Relaxed surfaces of Y4Al2O9 (P21/c)

Miller indices refer to the conventional cell with roughly a = 7.4 Å, b = 10.5 Å, c = 11.1 Å, beta = 108.6°. A slab's termination, or an adsorbate's site, needn't be the most stable one. Unless it was free, the lattice is the bulk crystal's, which may come from another functional.

A (20-1) slab with NH3 added as an adsorbate (16 Al, 3 H, 1 N, 72 O and 32 Y atoms), relaxed in r2SCAN with the first 45 atoms held:
124
Lattice="10.4701 0 0 0 21.1191 0 0 0 23.2845" pbc="T T F"
O 2.036 5.062 6.397
O 2.934 8.183 6.641
O 2.692 11.763 6.616
O 0.332 1.051 6.772
Al 1.842 6.767 6.822
O 0.305 7.582 6.769
Al 1.949 17.065 6.811
O 2.907 18.491 6.832
Y 1.094 3.193 6.855
Y 1.382 9.847 6.92
O 10.389 11.669 6.907
O 2.421 15.431 6.864
O 0.369 17.761 6.915
Y 1.261 13.367 6.966
Y 1.187 20.107 6.969
O 2.667 2.796 8.222
Al 3.43 11.796 8.224
O 2.751 20.872 8.233
O 7.793 2.588 8.29
O 8.229 5.729 8.382
Y 9.305 7.611 8.44
O 10.352 14.434 8.448
Y 9.288 1.086 8.531
O 2.426 6.513 8.529
O 7.781 9.311 8.503
O 10.29 3.47 8.561
Y 4.024 8.213 8.582
O 0.108 9.493 8.641
Y 9.076 11.139 8.6
Y 4.202 18.986 8.645
O 10.312 19.993 8.62
Al 8.586 4.085 8.726
Y 3.818 4.755 8.665
O 4.938 12.496 8.668
Al 8.666 14.509 8.676
Y 4.021 14.92 8.688
O 4.936 16.978 8.709
Y 9.518 17.782 8.711
Al 3.447 1.289 8.799
O 5.187 6.406 8.772
O 2.861 10.2 8.768
O 2.477 13.189 8.848
O 5.123 1.422 8.887
O 7.864 13.05 8.88
O 8.011 16.06 8.855
O 7.97 18.527 10.049
Al 7.106 9.31 10.086
O 2.639 18.668 10.128
O 7.739 0.365 10.174
Y 6.458 2.274 10.161
Al 1.827 6.563 10.188
O 5.383 9.155 10.229
O 2.489 15.649 10.171
O 5.193 4.13 10.306
Y 6.649 5.948 10.26
O 0.174 7.091 10.347
O 0.079 11.747 10.337
Y 6.451 16.721 10.288
O 2.695 1.305 10.397
O 7.971 4.068 10.39
Y 6.228 12.641 10.363
O 5.397 19.439 10.444
O 10.352 1.26 10.507
Y 1.222 9.759 10.533
Y 1.007 13.819 10.464
O 5.31 14.734 10.46
O 0.169 17.376 10.535
O 2.533 4.99 10.608
Al 7.047 19.918 10.579
Y 1.383 20.544 10.555
Y 1.17 3.126 10.715
O 7.824 7.831 10.725
O 2.767 7.955 10.708
O 7.689 10.858 10.67
Al 1.903 17.197 10.793
Al 3.423 1.297 12.02
Al 8.692 4.117 11.997
O 10.381 4.181 12.006
Y 4.359 8.702 12.034
O 7.567 13.329 12.026
O 2.598 13.4 11.997
O 8.064 16.255 12.037
Y 8.985 0.555 12.147
O 5.101 6.484 12.079
O 10.139 9.551 12.113
O 2.824 10.375 12.094
Y 9.172 11.577 12.114
O 5.35 16.986 12.135
O 10.398 20.053 12.09
O 5.124 1.862 12.169
Y 4.152 4.323 12.201
Y 9.372 7.534 12.182
Al 3.429 11.949 12.187
O 10.084 13.9 12.158
Y 3.876 15.306 12.214
Y 9.218 18.223 12.176
O 7.599 19.892 12.234
O 5.11 12.083 12.335
O 2.596 17.176 12.413
Y 4.115 18.861 12.377
O 3.004 20.765 12.351
O 2.619 2.791 12.503
O 7.976 5.646 12.494
O 8.014 2.588 12.605
Al 8.602 14.667 12.609
Y 6.427 6.409 13.744
Y 6.446 13.091 13.845
Y 6.375 2.19 13.874
O 5.615 8.669 13.894
O 7.636 11.045 13.926
O 5.126 14.826 13.934
Y 6.617 16.616 13.876
O 5.606 4.313 13.977
O 8.161 7.97 14.031
Al 7.084 19.698 13.958
O 5.526 18.923 14.052
Al 7.178 9.398 14.248
O 7.898 14.72 14.232
O 8.159 18.28 14.155
O 7.34 0.298 14.307
N 7.234 9.512 16.298
H 7.722 10.367 16.547
H 7.777 8.734 16.657
H 6.333 9.512 16.762

A (20-1) slab with NH3 added as an adsorbate (16 Al, 3 H, 1 N, 72 O and 32 Y atoms), relaxed in r2SCAN with the first 45 atoms held:
124
Lattice="10.4701 0 0 0 21.1191 0 0 0 23.2845" pbc="T T F"
O 2.036 5.062 6.397
O 2.934 8.183 6.641
O 2.692 11.763 6.616
O 0.332 1.051 6.772
Al 1.842 6.767 6.822
O 0.305 7.582 6.769
Al 1.949 17.065 6.811
O 2.907 18.491 6.832
Y 1.094 3.193 6.855
Y 1.382 9.847 6.92
O 10.389 11.669 6.907
O 2.421 15.431 6.864
O 0.369 17.761 6.915
Y 1.261 13.367 6.966
Y 1.187 20.107 6.969
O 2.667 2.796 8.222
Al 3.43 11.796 8.224
O 2.751 20.872 8.233
O 7.793 2.588 8.29
O 8.229 5.729 8.382
Y 9.305 7.611 8.44
O 10.352 14.434 8.448
Y 9.288 1.086 8.531
O 2.426 6.513 8.529
O 7.781 9.311 8.503
O 10.29 3.47 8.561
Y 4.024 8.213 8.582
O 0.108 9.493 8.641
Y 9.076 11.139 8.6
Y 4.202 18.986 8.645
O 10.312 19.993 8.62
Al 8.586 4.085 8.726
Y 3.818 4.755 8.665
O 4.938 12.496 8.668
Al 8.666 14.509 8.676
Y 4.021 14.92 8.688
O 4.936 16.978 8.709
Y 9.518 17.782 8.711
Al 3.447 1.289 8.799
O 5.187 6.406 8.772
O 2.861 10.2 8.768
O 2.477 13.189 8.848
O 5.123 1.422 8.887
O 7.864 13.05 8.88
O 8.011 16.06 8.855
O 7.743 0.368 10.136
Al 7.105 9.308 10.086
O 7.976 18.527 10.076
O 2.641 18.664 10.125
Y 6.471 2.259 10.167
Al 1.819 6.552 10.181
O 5.38 9.146 10.23
O 2.495 15.649 10.171
O 5.194 4.13 10.306
Y 6.646 5.941 10.262
O 0.158 7.048 10.335
O 0.079 11.755 10.332
Y 6.451 16.73 10.291
O 2.699 1.309 10.398
O 7.976 4.076 10.39
Y 6.225 12.648 10.374
O 5.407 19.444 10.449
O 10.373 1.254 10.484
Y 1.223 9.779 10.528
Y 1.012 13.837 10.461
O 5.311 14.734 10.461
O 0.166 17.342 10.521
Y 1.378 20.538 10.515
O 2.528 4.983 10.609
Al 7.063 19.939 10.594
Y 1.16 3.119 10.692
O 7.819 7.83 10.737
O 2.741 7.953 10.703
O 7.684 10.852 10.686
Al 1.899 17.195 10.793
Al 3.408 1.295 12.024
Al 8.676 4.096 12.006
O 10.369 4.12 12.033
Y 4.332 8.688 12.019
O 7.564 13.317 12.045
O 2.599 13.399 11.995
O 8.051 16.249 12.032
O 10.419 19.999 12.027
O 5.094 6.473 12.093
O 10.123 9.545 12.089
O 2.824 10.381 12.084
Y 9.189 11.606 12.106
O 10.075 13.902 12.148
O 5.342 16.989 12.132
Y 9.078 0.58 12.193
O 5.096 1.873 12.171
Y 4.154 4.306 12.201
Y 9.39 7.513 12.167
Al 3.434 11.952 12.202
Y 3.876 15.309 12.216
Y 9.204 18.223 12.164
O 7.613 19.945 12.254
O 5.115 12.083 12.356
O 2.593 17.178 12.411
Y 4.11 18.865 12.372
O 2.967 20.775 12.387
O 2.588 2.781 12.525
O 7.981 5.635 12.514
O 7.96 2.572 12.574
Al 8.593 14.668 12.611
H 0.839 2.113 13.692
Y 6.423 6.391 13.759
O 5.627 8.702 13.833
H 1.006 0.496 13.85
N 0.322 1.252 13.883
Y 6.357 2.17 13.88
O 7.656 11.046 13.93
Y 6.444 13.103 13.883
O 5.128 14.829 13.931
Y 6.611 16.627 13.877
O 5.597 4.311 13.976
O 8.161 7.985 14.002
Al 7.199 9.407 13.977
O 5.519 18.919 14.039
Al 7.073 19.71 13.966
O 8.15 18.287 14.147
O 7.895 14.73 14.234
O 7.281 0.295 14.388
H 10.428 1.295 14.829

A (20-1) slab with NH3 added as an adsorbate (16 Al, 3 H, 1 N, 72 O and 32 Y atoms), relaxed in r2SCAN with the first 45 atoms held:
124
Lattice="10.4701 0 0 0 21.1191 0 0 0 23.2845" pbc="T T F"
O 2.036 5.062 6.397
O 2.934 8.183 6.641
O 2.692 11.763 6.616
O 0.332 1.051 6.772
Al 1.842 6.767 6.822
O 0.305 7.582 6.769
Al 1.949 17.065 6.811
O 2.907 18.491 6.832
Y 1.094 3.193 6.855
Y 1.382 9.847 6.92
O 10.389 11.669 6.907
O 2.421 15.431 6.864
O 0.369 17.761 6.915
Y 1.261 13.367 6.966
Y 1.187 20.107 6.969
O 2.667 2.796 8.222
Al 3.43 11.796 8.224
O 2.751 20.872 8.233
O 7.793 2.588 8.29
O 8.229 5.729 8.382
Y 9.305 7.611 8.44
O 10.352 14.434 8.448
Y 9.288 1.086 8.531
O 2.426 6.513 8.529
O 7.781 9.311 8.503
O 10.29 3.47 8.561
Y 4.024 8.213 8.582
O 0.108 9.493 8.641
Y 9.076 11.139 8.6
Y 4.202 18.986 8.645
O 10.312 19.993 8.62
Al 8.586 4.085 8.726
Y 3.818 4.755 8.665
O 4.938 12.496 8.668
Al 8.666 14.509 8.676
Y 4.021 14.92 8.688
O 4.936 16.978 8.709
Y 9.518 17.782 8.711
Al 3.447 1.289 8.799
O 5.187 6.406 8.772
O 2.861 10.2 8.768
O 2.477 13.189 8.848
O 5.123 1.422 8.887
O 7.864 13.05 8.88
O 8.011 16.06 8.855
Al 7.101 9.302 10.081
O 7.987 18.519 10.074
O 2.641 18.664 10.122
O 7.736 0.357 10.174
Y 6.458 2.278 10.167
Al 1.811 6.562 10.179
O 5.379 9.135 10.217
O 2.489 15.643 10.199
O 5.188 4.127 10.31
Y 6.643 5.954 10.264
O 0.139 7.008 10.331
O 0.068 11.768 10.348
Y 6.45 16.723 10.299
O 2.694 1.297 10.396
O 7.969 4.072 10.391
Y 6.198 12.617 10.363
O 10.354 1.252 10.504
Y 1.034 13.773 10.532
O 5.295 14.756 10.459
O 0.166 17.385 10.536
O 5.416 19.381 10.461
Y 1.381 20.547 10.549
O 2.527 4.992 10.609
Y 1.273 9.843 10.554
Al 7.055 19.911 10.589
Y 1.171 3.127 10.717
O 7.821 7.829 10.734
O 2.725 7.97 10.705
O 7.684 10.838 10.687
Al 1.891 17.206 10.787
Al 3.428 1.289 12.018
Al 8.683 4.112 12.001
O 10.373 4.137 12.026
Y 4.303 8.752 12.013
Y 8.992 0.565 12.145
O 5.091 6.481 12.087
O 10.125 9.552 12.085
O 2.833 10.416 12.146
Y 9.165 11.6 12.105
O 7.516 13.265 12.068
O 2.597 13.401 12.114
Y 3.809 15.292 12.111
O 8.06 16.255 12.083
O 10.403 20.052 12.092
O 5.13 1.838 12.166
Y 4.141 4.335 12.199
Y 9.4 7.523 12.155
O 5.102 12.116 12.197
O 10.016 13.9 12.189
O 5.35 16.923 12.186
Y 9.231 18.223 12.168
O 7.609 19.895 12.244
O 3.021 20.748 12.343
O 2.591 17.174 12.402
Y 4.123 18.848 12.378
O 2.624 2.782 12.499
O 7.977 5.642 12.51
O 7.991 2.58 12.587
Al 8.497 14.621 12.648
Al 3.43 11.968 12.692
Y 6.412 6.397 13.748
O 5.596 8.702 13.848
Y 6.366 2.194 13.875
Y 6.287 12.887 13.862
Y 6.656 16.691 13.906
O 5.601 4.309 13.966
O 8.15 7.984 14
Al 7.17 9.386 13.99
O 7.6 11.032 13.95
O 5.545 18.927 14.049
Al 7.096 19.724 13.966
O 7.661 14.694 14.223
O 4.892 14.918 14.151
O 8.168 18.296 14.171
O 7.35 0.311 14.32
N 3.894 12.041 14.569
H 4.28 14.75 14.873
H 3.92 11.102 14.96
H 3.258 12.543 15.183

A (20-1) slab (16 Al, 72 O and 32 Y atoms), relaxed in r2SCAN with the first 45 atoms held:
120
Lattice="10.4701 0 0 0 21.1191 0 0 0 23.2845" pbc="T T F"
O 2.036 5.062 6.397
O 2.934 8.183 6.641
O 2.692 11.763 6.616
O 0.332 1.051 6.772
Al 1.842 6.767 6.822
O 0.305 7.582 6.769
Al 1.949 17.065 6.811
O 2.907 18.491 6.832
Y 1.094 3.193 6.855
Y 1.382 9.847 6.92
O 10.389 11.669 6.907
O 2.421 15.431 6.864
O 0.369 17.761 6.915
Y 1.261 13.367 6.966
Y 1.187 20.107 6.969
O 2.667 2.796 8.222
Al 3.43 11.796 8.224
O 2.751 20.872 8.233
O 7.793 2.588 8.29
O 8.229 5.729 8.382
Y 9.305 7.611 8.44
O 10.352 14.434 8.448
Y 9.288 1.086 8.531
O 2.426 6.513 8.529
O 7.781 9.311 8.503
O 10.29 3.47 8.561
Y 4.024 8.213 8.582
O 0.108 9.493 8.641
Y 9.076 11.139 8.6
Y 4.202 18.986 8.645
O 10.312 19.993 8.62
Al 8.586 4.085 8.726
Y 3.818 4.755 8.665
O 4.938 12.496 8.668
Al 8.666 14.509 8.676
Y 4.021 14.92 8.688
O 4.936 16.978 8.709
Y 9.518 17.782 8.711
Al 3.447 1.289 8.799
O 5.187 6.406 8.772
O 2.861 10.2 8.768
O 2.477 13.189 8.848
O 5.123 1.422 8.887
O 7.864 13.05 8.88
O 8.011 16.06 8.855
O 7.968 18.528 10.039
Al 7.108 9.307 10.087
O 2.636 18.671 10.126
O 7.737 0.367 10.176
Y 6.457 2.275 10.161
Al 1.823 6.555 10.181
O 5.383 9.149 10.231
O 2.49 15.652 10.168
O 5.193 4.133 10.309
Y 6.645 5.948 10.265
O 0.169 7.078 10.328
O 0.081 11.752 10.332
Y 6.451 16.723 10.288
O 2.695 1.31 10.397
O 7.968 4.071 10.391
Y 6.226 12.644 10.373
O 5.395 19.44 10.443
O 10.349 1.266 10.514
Y 1.219 9.765 10.528
Y 1.015 13.83 10.46
O 5.311 14.733 10.461
O 0.17 17.371 10.535
O 2.534 4.988 10.606
Al 7.046 19.917 10.573
Y 1.383 20.549 10.556
Y 1.166 3.13 10.719
O 7.827 7.83 10.733
O 2.751 7.954 10.702
O 7.685 10.852 10.687
Al 1.904 17.2 10.792
Al 3.422 1.3 12.022
Al 8.691 4.124 11.997
O 10.38 4.234 11.986
Y 4.334 8.696 12.02
O 7.566 13.32 12.042
O 2.603 13.401 11.995
O 8.064 16.255 12.03
O 5.093 6.484 12.099
O 10.12 9.541 12.092
O 2.819 10.382 12.084
Y 9.193 11.603 12.106
O 10.079 13.902 12.147
O 5.352 16.99 12.137
O 10.397 20.051 12.086
Y 8.979 0.548 12.154
O 5.123 1.87 12.174
Y 4.152 4.32 12.207
Y 9.399 7.5 12.165
Al 3.434 11.952 12.202
Y 3.879 15.309 12.217
Y 9.221 18.22 12.175
O 7.602 19.88 12.227
O 3.004 20.768 12.349
O 5.117 12.08 12.354
O 2.598 17.178 12.411
Y 4.117 18.864 12.379
O 2.613 2.793 12.503
O 7.964 5.647 12.502
O 8.027 2.593 12.609
Al 8.598 14.669 12.607
Y 6.425 6.404 13.763
O 5.635 8.711 13.833
Y 6.386 2.194 13.878
O 7.664 11.05 13.929
Y 6.448 13.101 13.88
O 5.133 14.827 13.93
Y 6.62 16.619 13.881
O 5.613 4.315 13.973
O 8.167 7.985 14
Al 7.21 9.41 13.973
O 5.529 18.932 14.049
Al 7.09 19.698 13.953
O 7.899 14.731 14.23
O 8.162 18.279 14.151
O 7.359 0.3 14.282

A (22-1) slab (32 Al, 144 O and 64 Y atoms), relaxed in r2SCAN:
240
Lattice="12.8056 0 0 -0.1704 21.1184 0 0 0 26.4997" pbc="T T F"
O 5.773 2.666 7.689
O 5.924 9.385 7.83
O -0.048 10.325 7.873
O 12.074 13.476 7.887
O 12.231 17.126 7.855
O 6.049 5.839 7.961
O 5.542 13.125 8.031
O 12.026 2.633 8.113
O 2.568 4.279 8.093
O 8.893 11.669 8.105
O 9.138 1.158 8.202
O 9.224 7.608 8.243
O 2.944 8.423 8.174
O 2.589 14.9 8.23
O 9.174 17.968 8.203
O 12.095 20.752 8.204
O 5.785 16.151 8.268
O 2.633 19.079 8.277
Al 6.367 14.564 8.423
Al 0.067 1.195 8.461
Al 6.285 4.186 8.454
Al 12.692 11.931 8.517
Y 9.909 3.177 8.559
Y 3.696 2.487 8.681
O 11.147 5.208 8.685
Al 4.407 9.208 8.724
Y 6.808 11.241 8.72
Y 3.375 12.885 8.669
Y 0.371 15.258 8.71
Al 10.683 17.192 8.734
Y 6.975 1.116 8.765
Y 0.52 4.471 8.814
Y 3.64 6.16 8.826
Y 7.045 7.655 8.764
Y 9.992 9.851 8.834
Y 9.98 13.453 8.81
Y 3.527 16.855 8.782
Y 9.852 20.234 8.779
Y 0.876 8.703 8.945
Y 0.481 18.848 8.88
O 4.717 0.417 8.952
Y 7.1 17.911 9.049
Al 10.489 6.785 9.097
Al 3.901 19.915 9.138
O 1.496 1.653 9.306
O 7.763 3.616 9.304
O 7.807 14.297 9.31
O 5.044 18.585 9.321
O 1.389 6.474 9.427
O 1.351 12.332 9.435
O 11.537 8.179 9.459
O 4.345 10.814 9.489
O 10.716 15.578 9.48
O 7.685 20.1 9.51
O 4.919 4.166 9.575
O 7.964 9.564 9.633
O 11.286 11.704 9.589
O 1.482 17.036 9.739
O 4.899 7.859 9.801
O 11.132 18.527 9.824
O 10.177 2.944 10.68
O 3.849 13.309 10.69
O 10.081 6.488 10.819
O 10.273 20.996 10.808
O 3.96 16.341 10.918
O 3.532 19.997 10.885
O 6.767 1.292 10.956
O 0.496 4.231 11.001
O 6.886 11.775 11.027
O 0.33 14.768 10.971
O 0.568 19.708 11.026
O 3.512 2.584 11.077
O 7.19 7.11 11.101
O 9.852 13.236 11.143
Al 4.423 4.097 11.228
O 3.606 5.641 11.224
O 0.721 8.847 11.224
O 6.923 17.588 11.182
O 10.095 10.197 11.305
Al 10.858 11.78 11.281
Al 10.587 1.448 11.545
Y 1.31 2.146 11.603
Y 1.359 12.892 11.623
Y 7.696 13.827 11.561
Al 4.192 14.753 11.633
Y 7.754 3.19 11.657
Y 1.539 6.355 11.665
Y 4.758 11.4 11.653
Y 11.079 15.19 11.724
Y 7.857 20.566 11.714
Y 4.733 0.741 11.769
Y 11.189 4.683 11.763
Y 11.312 8.364 11.832
Y 7.885 9.702 11.778
Y 1.482 16.571 11.844
Y 4.827 18.24 11.818
Al 8.649 6.565 11.853
Y 5.074 7.374 11.941
Y 11.374 19.192 11.888
Al 2.062 19.91 11.853
O 2.57 11.046 12.204
O 8.961 15.737 12.162
O 5.736 3.938 12.338
Al 1.956 9.423 12.306
Al 8.238 17.314 12.268
O 12.038 1.796 12.422
O 3.001 8.029 12.424
O 12.15 12.153 12.378
O 9.166 18.801 12.368
O 9.112 1.384 12.48
O 5.754 9.486 12.545
O 5.664 14.387 12.488
O 2.686 14.678 12.535
O 12.143 17.108 12.492
O 2.424 0.362 12.606
O 8.83 4.97 12.561
O 12.273 6.5 12.571
O 5.813 20.116 12.554
O 2.507 18.445 12.726
O 9.121 7.954 12.817
O 1.548 2.847 13.683
O 7.991 13.474 13.773
O 11.201 4.301 13.929
O 1.838 5.831 13.938
O 8.244 10.439 13.894
O 4.685 11.803 13.945
O 4.914 1.315 13.954
O 1.557 9.417 14.02
O 11.161 14.811 14.007
O 7.812 17.241 13.965
O 4.834 17.532 14.012
O 7.667 2.772 14.075
O 11.436 9.005 14.078
O 1.332 13.118 14.132
O 11.154 19.766 14.121
Al 8.712 1.378 14.193
O 4.933 6.863 14.161
Al 2.26 14.606 14.232
O 1.537 16.182 14.338
O 7.928 20.874 14.295
Y 5.594 3.427 14.559
Al 2.019 4.236 14.647
Al 8.436 12.009 14.647
Y 11.93 12.728 14.612
Y 2.783 1.099 14.722
Y 12.162 2.437 14.668
Y 12.285 6.118 14.737
Y 5.936 10.06 14.731
Y 5.671 13.68 14.682
Y 9.017 15.349 14.655
Y 9.129 4.446 14.835
Y 2.914 7.611 14.842
Y 2.641 11.353 14.786
Y 12.225 16.729 14.776
Y 5.74 20.52 14.847
Y 9.358 8.655 14.897
Al 6.306 17.166 14.867
Y 2.802 18.092 14.939
Y 9.139 19.027 14.877
Al 0.081 9.353 14.955
O 0.573 0.604 15.194
Al 12.446 20.139 15.219
O 9.948 1.954 15.276
O 7.062 5.16 15.276
Al 6.246 6.704 15.272
O 3.575 14.331 15.318
O 3.479 3.691 15.399
O 7.156 8.217 15.422
O 0.646 18.683 15.357
O 10.172 6.57 15.498
O 3.902 9.509 15.544
O 9.93 12.211 15.473
O 10.168 17.151 15.529
O 3.612 20.144 15.472
O 6.966 11.923 15.615
O 6.538 15.579 15.581
O 0.587 4.313 15.681
O 0.225 10.924 15.691
O 0.491 7.857 15.82
O 6.65 18.611 15.81
O 5.769 2.942 16.699
O 12.172 13.392 16.676
O 9.016 14.883 16.761
O 2.704 1.237 16.866
O 5.749 6.635 16.924
O 12.017 20.215 16.911
O 11.937 2.622 17.041
O 2.813 11.82 16.989
O 12.588 16.341 17.019
O 6.153 21.105 17.011
O 9.279 4.326 17.072
O 9.147 19.588 17.064
O 2.906 7.185 17.196
O 9.172 9.148 17.194
O 5.454 13.334 17.179
O 2.691 17.623 17.19
Al 0.179 4.016 17.402
Al 6.597 12.004 17.362
O 5.951 10.384 17.548
Y 3.398 14.008 17.45
Y 9.793 2.098 17.555
Y 10.018 13.071 17.619
Y 0.677 0.95 17.665
Y 3.624 3.146 17.736
Y 7.028 4.641 17.674
Y 10.149 6.33 17.685
Y 3.694 9.685 17.735
Y 0.646 11.686 17.721
Y 6.971 15.064 17.718
Y 0.518 18.467 17.69
Al 6.261 1.593 17.775
O 12.327 5.593 17.815
Y 6.973 8.314 17.819
Al 12.621 14.727 17.766
Y 10.127 16.661 17.79
Y 7.123 19.035 17.831
Y 3.69 20.678 17.78
Y 0.759 7.624 17.941
Al 4.384 6.615 18.046
Al 10.601 9.606 18.039
Al 10.612 19.988 17.983
Al 4.131 17.356 18.077
O 7.865 12.84 18.223
O 4.714 15.768 18.232
O 7.724 2.378 18.326
O 1.445 3.193 18.257
O 1.531 9.643 18.298
O 11.209 11.168 18.295
O 1.324 13.951 18.297
O 7.909 17.02 18.27
O 8.101 6.522 18.407
O 11.448 8.168 18.387
O 1.605 20.251 18.395
O 4.62 4.962 18.539
O 4.956 18.794 18.468
O 10.716 0.476 18.626
O 11.073 14.793 18.644
O 11.23 18.443 18.613
O 4.745 1.416 18.67
O 4.895 8.135 18.81

A (013) slab (32 Al, 144 O and 64 Y atoms), relaxed in r2SCAN with the first 92 atoms held:
240
Lattice="7.373 0 0 3.5385 33.1376 0 0 0 28.6817" pbc="T T F"
O 6.76 27.078 11.981
Y 4.691 1.3 12.084
O 9.914 26.977 12.154
Y 6.475 31.258 12.231
O 2.82 16.185 12.379
O 3.083 5.095 12.523
Al 4.455 16.811 12.463
O 8.391 24.127 12.479
Y 10.094 31.244 12.478
Y 4.747 6.642 12.623
O 6.621 7.897 12.593
Al 8.558 16.787 12.607
Y 2.854 19.979 12.559
O 4.944 21.365 12.602
O 4.562 24.086 12.556
O 6.263 5.044 12.744
O 2.792 7.884 12.679
Al 2.65 9.622 12.739
O 8.415 18.525 12.667
Y 6.46 19.767 12.722
O 6.646 2.323 12.79
Y 0.981 6.43 12.787
O 4.586 18.512 12.752
O 8.124 21.314 12.822
O 2.817 2.282 12.866
Al 6.752 9.598 12.883
Y 4.652 28.302 12.867
O 8.388 10.224 12.967
Y 8.271 28.288 13.115
O 4.832 32.57 13.191
Y 6.517 25.109 13.261
O 7.986 32.469 13.364
Y 2.75 25.179 13.519
Al 2.686 3.812 13.663
O 4.653 12.786 13.722
Y 2.883 14.259 13.716
O 10.206 29.336 13.729
Al 6.788 3.745 13.792
O 8.436 12.915 13.778
O 4.991 15.771 13.75
O 6.422 29.473 13.762
Y 6.502 14.121 13.922
O 8.145 15.747 13.949
O 1.05 4.362 13.974
O 4.852 26.402 14.116
O 8.033 26.309 14.322
O 3.175 10.024 14.36
O 6.355 9.931 14.565
O 3.063 20.587 14.733
O 10.157 31.971 14.708
Y 4.706 22.212 14.76
O 4.785 6.86 14.92
O 6.216 20.563 14.932
O 2.771 23.418 14.903
Al 4.419 32.588 14.889
O 1.002 6.997 14.953
Y 8.325 22.074 14.965
O 6.554 23.548 14.96
Al 8.521 32.521 15.019
Y 8.457 11.155 15.163
O 3.222 3.865 15.317
Y 4.691 11.225 15.42
O 6.375 3.764 15.49
Y 2.936 8.045 15.567
O 2.82 26.11 15.715
O 4.852 0.914 15.815
Y 6.556 8.031 15.814
Al 4.455 26.736 15.799
O 1.023 0.873 15.892
O 3.083 15.019 15.86
O 6.621 17.821 15.929
Al 8.558 26.711 15.943
Y 10.227 29.903 15.895
O 4.944 31.289 15.938
Y 4.747 16.567 15.96
O 2.792 17.808 16.015
O 8.415 28.45 16.003
O 6.646 12.248 16.126
O 6.263 14.969 16.08
Y 8.354 16.355 16.123
Al 2.65 19.547 16.075
O 4.586 28.437 16.088
Y 6.46 29.691 16.058
Y 1.113 5.089 16.203
O 2.817 12.207 16.202
Al 6.752 19.522 16.219
O 8.124 31.239 16.158
O 8.388 20.148 16.303
Y 4.733 5.075 16.451
O 1.294 9.357 16.527
Y 2.978 1.895 16.597
O 4.447 9.256 16.7
O 2.776 12.461 7.478
O 3.069 0.835 8.128
O 2.648 23.431 8.144
O 6.255 0.818 8.267
Y 4.69 2.347 8.275
O 2.789 3.605 8.312
Al 4.239 12.534 8.334
O 4.601 20.24 8.323
Y 1.017 2.253 8.396
O 6.6 3.583 8.404
O 8.311 20.226 8.393
Al 1.399 12.695 8.452
O 2.871 7.347 8.802
O 6.569 7.437 8.778
O 6.497 17.174 8.76
O 4.815 11.03 8.864
Y 4.364 24.489 8.923
O 2.761 17.105 8.951
Y 2.776 21.191 9.022
O 8.373 14.205 9.06
Y 6.45 21.046 9.105
Y 8.387 24.441 9.168
O 10.213 31.099 9.174
Al 4.754 7.114 9.304
O 8.241 11.326 9.316
O 4.642 13.843 9.334
O 6.406 25.527 9.333
O 6.655 28.442 9.262
Al 0.998 7.159 9.39
Y 4.617 18.245 9.402
O 9.851 28.378 9.385
Y 8.29 29.902 9.43
O 6.336 31.124 9.355
Al 6.206 32.881 9.392
Y 2.935 9.588 9.523
Y 8.313 18.264 9.533
Y 4.576 29.665 9.499
Al 10.292 32.832 9.467
Y 6.514 9.645 9.642
O 1.021 0.279 9.689
O 2.733 25.512 9.822
Y 6.508 15.297 9.853
O 4.972 22.743 9.902
O 7.811 22.638 10.092
O 4.697 8.593 10.24
O 1.058 8.739 10.157
Y 2.747 15.368 10.184
Y 2.88 4.358 10.324
O 4.778 5.738 10.337
Al 6.286 27.072 10.252
O 4.666 2.852 10.439
O 2.831 19.468 10.414
O 1.07 2.976 10.474
Y 6.522 4.208 10.469
O 0.965 5.812 10.498
O 6.442 19.493 10.506
Al 2.924 27.117 10.468
O 4.617 27.504 10.589
O 4.829 16.356 10.82
O 3.183 0.069 11.049
O 8.083 16.337 10.962
O 9.854 33.071 11.191
O 2.775 22.138 11.272
O 3.096 10.7 11.423
Y 4.715 12.37 11.477
O 6.25 10.706 11.6
Y 8.33 12.154 11.648
O 2.76 13.485 11.561
Al 4.417 22.651 11.574
O 8.333 30.062 11.602
O 4.542 30.16 11.581
O 6.583 13.593 11.657
Al 8.515 22.578 11.7
Y 1.08 1.229 11.833
Y 6.589 1.967 16.849
Al 2.692 13.756 16.982
O 4.625 22.74 17.025
Y 2.878 24.179 17.034
O 6.666 6.174 17.1
O 2.874 6.272 17.08
Al 6.79 13.682 17.107
O 8.447 22.849 17.121
O 4.958 25.628 17.082
Y 6.493 23.964 17.205
O 8.112 25.634 17.259
O 8.432 14.196 17.41
O 1.353 3.262 17.491
O 4.486 3.127 17.633
O 3.124 19.997 17.72
O 6.378 19.977 17.862
O 6.591 8.83 18.093
O 6.599 0.22 18.208
O 3.003 0.344 18.243
Al 8.284 9.216 18.214
O 4.765 16.841 18.176
O 10.242 30.522 18.184
Y 4.686 32.126 18.213
O 8.376 16.866 18.268
O 6.429 30.596 18.344
Al 4.922 9.262 18.43
O 6.51 27.741 18.442
Y 8.327 31.975 18.357
Y 8.46 20.965 18.498
O 10.15 27.595 18.525
O 3.397 13.696 18.589
O 6.235 13.59 18.779
Y 4.7 21.037 18.829
O 8.475 10.822 18.86
O 6.648 2.917 18.993
Y 4.693 26.688 19.04
Y 2.895 18.069 19.148
Al 0.915 3.501 19.215
Y 6.632 6.669 19.182
Y 8.273 26.745 19.159
Al 5.001 3.453 19.29
O 4.871 5.21 19.327
Y 2.917 6.432 19.252
O 1.356 7.956 19.296
O 4.802 10.806 19.349
Y 6.59 18.089 19.28
O 6.565 22.49 19.347
Al 10.209 29.175 19.292
O 4.552 7.892 19.42
O 2.966 25.008 19.366
Al 6.453 29.22 19.377
O 0.994 5.235 19.508
Y 2.82 11.892 19.514
Y 4.757 15.288 19.576
O 2.834 22.128 19.621
Y 8.432 15.143 19.659
O 8.446 19.228 19.731
Y 6.843 11.844 19.759
O 6.393 25.304 19.817
O 4.71 19.159 19.922
O 4.638 28.896 19.903
O 8.336 28.987 19.88
Al 9.808 23.639 20.23
Y 6.652 0.943 20.285
O 2.896 16.107 20.289
Al 6.969 23.799 20.348
O 4.608 32.751 20.278
Y 2.979 0.849 20.407
O 1.414 2.378 20.415
O 6.606 16.094 20.359
O 8.418 32.729 20.369
O 8.559 12.903 20.538
O 4.6 2.361 20.553
O 8.432 23.872 21.204
